Cubic Fr2TaCl6 from first principles

The starting structure is a guess, made by putting other elements into another crystal's structure, with its cell estimated from like compounds, by learned potentials and a fit to DFT's volumes.

r2SCAN: meta-GGA DFT (our DFT code), gave the structure
PBEsol: plane-wave DFT (our DFT code), relaxed for itself
r2SCAN+SOC: meta-GGA DFT (our DFT code), relaxed for itself
PET-MAD-S 1.6: machine-learned potential, relaxed for itself

Computing times, on virtual CPUs of a shared AMD EPYC server
Method | k-points | One run
r2SCAN (our DFT code) | 5×5×5 | 25 s on 1 CPU
r2SCAN (VASP) | 5×5×5 | not given
PBEsol (our DFT code) | 5×5×5 | 17 s on 1 CPU
r2SCAN-L (VASP) | 5×5×5 | not given
r2SCAN+SOC (our DFT code) | 5×5×5 | 53 s on 1 CPU
HSE06 (our DFT code) | 5×5×5 | 40 s on 6 CPUs
HSEsol (our DFT code) | 5×5×5 | 47 s on 6 CPUs
PET-MAD-S 1.6 | n/a | under 1 s on 1 CPU
One run is the wall time to compute the 9-atom cell from scratch, at fixed geometry with those k-points, plus any analysis of its bands, orbitals and charges, which differs between methods.

The density of states is a broadened average over interpolated bands, and can be 20% or more from the value at the Fermi level itself.

Cubic, Fm-3m (No. 225), with a = 10.552 Å
Cl 24e (0, 0, 0.2287)
Ta 4a (0, 0, 0)
Fr 8c (1/4, 1/4, 1/4)

Formation energy (eV/atom): r2SCAN gives −1.913, PBEsol gives −1.699, r2SCAN+SOC gives −1.919, PET-MAD-S 1.6 gives −1.921
Volume per atom (Å³): r2SCAN gives 32.64, PBEsol gives 31.09, r2SCAN+SOC gives 32.71, PET-MAD-S 1.6 gives 30.85
Bulk modulus (GPa): PBEsol gives 11
Density of states at E_F (states/eV per atom): r2SCAN gives 1.33, PBEsol gives 1.19, r2SCAN+SOC gives 1.07
Shear modulus (GPa): PBEsol gives 6
Debye temperature from elasticity (K): PBEsol gives 111
Highest phonon at Γ (cm⁻¹): PBEsol gives 332, PET-MAD-S 1.6 gives 317

It has no band gap in r2SCAN, and the states at the Fermi level are mainly Ta d. It has none in HSE06 or HSEsol either. The hybrid HSE06 in the program VASP has no result, as it failed a test of convergence.

At 0 K, PBEsol finds no imaginary vibration at the zone centre, though PET-MAD-S 1.6 finds a vibration that is very soft or unstable.